Relaxed structures from a DFT study of cleavage through a sheet of C on Si sites in the (111) plane of Si (Fd-3m); 1.95 C per nm² or 1 per 4 primitive cells of the plane, neutral cell, cut between atomic planes 2.36 Å apart

They can include metastable forms, forms that only their symmetry keeps from distorting, and reference structures, such as a clean host or a free molecule. Many lattices were held, and may come from another functional. Learned potentials proposed many of the starting structures, and made any amorphous part.

A slab (1 C and 47 Si atoms), relaxed in r2SCAN with the first 16 atoms held:
48
Lattice="7.6933 0 0 3.8467 6.6626 0 0 0 29" pbc="T T F"
Si 3.845 0 12.532
Si 7.691 0 12.532
Si 5.768 3.331 12.532
Si 9.615 3.331 12.532
Si 1.921 1.11 13.317
Si 5.768 1.11 13.317
Si 3.845 4.442 13.317
Si 7.691 4.442 13.317
Si 1.921 1.11 15.672
Si 5.768 1.11 15.672
Si 3.845 4.442 15.672
Si 7.691 4.442 15.672
Si 3.845 2.221 16.458
Si 7.691 2.221 16.458
Si 5.768 5.552 16.458
Si 9.615 5.552 16.458
Si 3.846 1.143 5.847
Si 7.691 1.143 5.847
Si 1.921 0.021 6.338
Si 5.768 0.019 6.337
Si 5.768 4.503 7.118
Si 9.615 4.503 7.117
Si 3.845 3.112 7.167
Si 7.691 3.112 7.167
Si 5.768 5.48 9.336
Si 9.615 5.48 9.334
Si 3.845 2.282 9.403
Si 7.691 2.282 9.403
Si 3.845 6.651 10.076
Si 7.692 6.651 10.076
Si 1.921 3.317 10.249
Si 5.768 3.316 10.25
Si 3.844 2.222 18.811
Si 7.693 2.222 18.811
Si 5.768 5.555 18.811
Si 9.615 5.554 18.84
Si 3.842 0.003 19.59
Si 7.694 0.003 19.59
Si 5.768 3.333 19.581
Si 9.615 3.33 19.589
Si 1.921 3.015 21.948
Si 0.278 0.163 21.95
Si 3.565 0.163 21.95
Si 5.768 3.342 21.986
C 1.921 1.115 22.158
Si 5.768 1.085 22.412
Si 3.816 4.461 22.451
Si 7.72 4.461 22.451

A slab (1 C and 47 Si atoms, net moment 2 μB), relaxed in r2SCAN with the first 16 atoms held:
48
Lattice="7.6933 0 0 3.8467 6.6626 0 0 0 29" pbc="T T F"
Si 3.845 0 12.532
Si 7.691 0 12.532
Si 5.768 3.331 12.532
Si 9.615 3.331 12.532
Si 1.921 1.11 13.317
Si 5.768 1.11 13.317
Si 3.845 4.442 13.317
Si 7.691 4.442 13.317
Si 1.921 1.11 15.672
Si 5.768 1.11 15.672
Si 3.845 4.442 15.672
Si 7.691 4.442 15.672
Si 3.845 2.221 16.458
Si 7.691 2.221 16.458
Si 5.768 5.552 16.458
Si 9.615 5.552 16.458
Si 3.845 1.144 5.852
Si 7.691 1.144 5.852
Si 1.921 0.019 6.338
Si 5.768 0.019 6.338
Si 5.768 4.504 7.119
Si 9.615 4.504 7.12
Si 3.845 3.115 7.169
Si 7.691 3.115 7.169
Si 5.768 5.483 9.336
Si 9.615 5.483 9.337
Si 3.845 2.284 9.403
Si 7.692 2.284 9.403
Si 3.845 6.654 10.078
Si 7.691 6.654 10.078
Si 1.921 3.318 10.25
Si 5.768 3.318 10.25
Si 3.843 2.221 18.806
Si 7.693 2.221 18.806
Si 5.768 5.556 18.805
Si 9.615 5.554 18.845
Si 0.009 0.007 19.59
Si 3.834 0.007 19.59
Si 1.921 3.32 19.588
Si 5.768 3.333 19.564
Si 5.768 3.336 21.947
Si 0.264 0.155 21.954
Si 3.579 0.155 21.954
Si 1.921 3.029 21.951
C 1.921 1.113 22.158
Si 5.768 1.096 22.514
Si 3.83 4.453 22.525
Si 7.706 4.453 22.525

A slab (1 C and 47 Si atoms, net moment 0.3 μB), relaxed in r2SCAN with the first 16 atoms held:
48
Lattice="7.6933 0 0 3.8467 6.6626 0 0 0 29" pbc="T T F"
Si 0 0 12.532
Si 3.847 0 12.532
Si 1.923 3.331 12.532
Si 5.77 3.331 12.532
Si 1.923 1.11 13.317
Si 5.77 1.11 13.317
Si 3.847 4.442 13.317
Si 7.693 4.442 13.317
Si 1.923 1.11 15.672
Si 5.77 1.11 15.672
Si 3.847 4.442 15.672
Si 7.693 4.442 15.672
Si 3.847 2.221 16.458
Si 7.693 2.221 16.458
Si 5.77 5.552 16.458
Si 9.617 5.552 16.458
Si 3.846 1.148 5.849
Si 7.692 1.148 5.849
Si 1.923 0.025 6.337
Si 5.77 0.024 6.337
Si 5.769 4.51 7.121
Si 9.616 4.508 7.119
Si 3.847 3.118 7.168
Si 7.693 3.118 7.168
Si 5.77 5.482 9.34
Si 9.616 5.482 9.336
Si 3.846 2.285 9.402
Si 7.694 2.285 9.401
Si 3.845 6.655 10.077
Si 7.694 6.654 10.077
Si 1.923 3.318 10.25
Si 5.77 3.316 10.25
Si 3.806 2.245 18.814
Si 7.709 2.232 18.822
Si 9.615 5.535 18.821
Si 5.77 5.554 18.803
Si 3.851 0.014 19.542
Si 5.76 3.323 19.541
Si 7.688 0.004 19.56
Si 9.597 3.345 19.734
C 1.943 3.321 21.719
Si 3.879 0.025 21.903
Si 5.766 3.293 21.902
Si 7.932 4.305 21.896
Si 3.895 6.636 21.916
Si 1.958 1.412 22.438
Si 3.603 4.262 22.437
Si 5.824 1.08 22.56

A slab (1 C and 47 Si atoms), relaxed in r2SCAN with the first 16 atoms held:
48
Lattice="7.6933 0 0 3.8467 6.6626 0 0 0 29" pbc="T T F"
Si 3.845 0 12.532
Si 7.692 0 12.532
Si 5.769 3.331 12.532
Si 9.615 3.331 12.532
Si 1.922 1.11 13.317
Si 5.769 1.11 13.317
Si 3.845 4.442 13.317
Si 7.692 4.442 13.317
Si 1.922 1.11 15.672
Si 5.769 1.11 15.672
Si 3.845 4.442 15.672
Si 7.692 4.442 15.672
Si 3.845 2.221 16.458
Si 7.692 2.221 16.458
Si 5.769 5.552 16.458
Si 9.615 5.552 16.458
Si 3.845 1.141 5.852
Si 7.692 1.141 5.852
Si 1.922 0.015 6.337
Si 5.769 0.015 6.338
Si 5.769 4.5 7.118
Si 9.615 4.5 7.117
Si 3.845 3.112 7.169
Si 7.692 3.112 7.169
Si 5.769 5.482 9.334
Si 9.615 5.483 9.334
Si 3.845 2.284 9.404
Si 7.692 2.284 9.404
Si 3.845 6.653 10.077
Si 7.692 6.653 10.077
Si 1.922 3.32 10.25
Si 5.769 3.319 10.25
Si 5.769 5.556 18.748
Si 9.615 5.567 18.746
Si 3.845 2.196 18.898
Si 7.692 2.196 18.898
Si 5.769 3.38 19.575
Si 9.615 3.398 19.573
Si 3.845 6.556 19.657
Si 7.693 6.556 19.657
Si 5.769 4.139 21.801
Si 9.615 3.942 21.867
Si 3.868 5.529 21.889
Si 7.67 5.529 21.889
Si 3.583 1.188 22.518
Si 7.955 1.188 22.518
C 1.922 2.073 22.524
Si 5.769 2.172 23.09

A periodic cell of the crystal with a sheet of the guest (Si47C), relaxed in r2SCAN with its height free:
{"group": "P3m1", "cell": {"a": 7.693, "c": 18.623}, "sites": [["C", "1a", 0, 0, 0.0622], ["Si", "1a", 0, 0, 0.4376], ["Si", "1a", 0, 0, 0.5634], ["Si", "1a", 0, 0, 0.9558], ["Si", "1b", "1/3", "2/3", 0.2609], ["Si", "1b", "1/3", "2/3", 0.3904], ["Si", "1b", "1/3", "2/3", 0.772], ["Si", "1b", "1/3", "2/3", 0.8976], ["Si", "1c", "2/3", "1/3", 0.1031], ["Si", "1c", "2/3", "1/3", 0.2288], ["Si", "1c", "2/3", "1/3", 0.6064], ["Si", "1c", "2/3", "1/3", 0.7348], ["Si", "3d", 0.0005, 0.5003, 0.5631], ["Si", "3d", 0.0017, 0.5009, 0.4364], ["Si", "3d", 0.1476, 0.2951, 0.0984], ["Si", "3d", 0.1623, 0.3246, 0.2248], ["Si", "3d", 0.1665, 0.333, 0.731], ["Si", "3d", 0.1666, 0.3332, 0.605], ["Si", "3d", 0.3255, 0.1628, 0.9016], ["Si", "3d", 0.3287, 0.1644, 0.7747], ["Si", "3d", 0.3331, 0.1666, 0.396], ["Si", "3d", 0.3332, 0.1666, 0.2703], ["Si", "3d", 0.5002, 0.0003, 0.0631], ["Si", "3d", 0.5006, 0.0011, 0.9382]]}
